Relaxed crystal structures

ScC (C2/m), relaxed in r2SCAN:
{"group": "I2/m", "cell": {"a": 5.048, "b": 3.521, "c": 5.897, "beta": 91.07}, "sites": [["Sc", "4i", 0.5084, 0, 0.256], ["C", "4i", 0.1442, 0, -0.018]]}

YC (C2/m), relaxed in r2SCAN:
{"group": "I2/m", "cell": {"a": 5.447, "b": 3.805, "c": 6.363, "beta": 88.7}, "sites": [["Y", "4i", 0.5063, 0, 0.2524], ["C", "4i", 0.1311, 0, -0.0231]]}

LiC (R-3m), relaxed in r2SCAN:
{"group": "R-3m", "cell": {"a": 2.582, "c": 18.191}, "sites": [["Li", "6c", 0, 0, 0.0975], ["C", "6c", 0, 0, 0.3264]]}
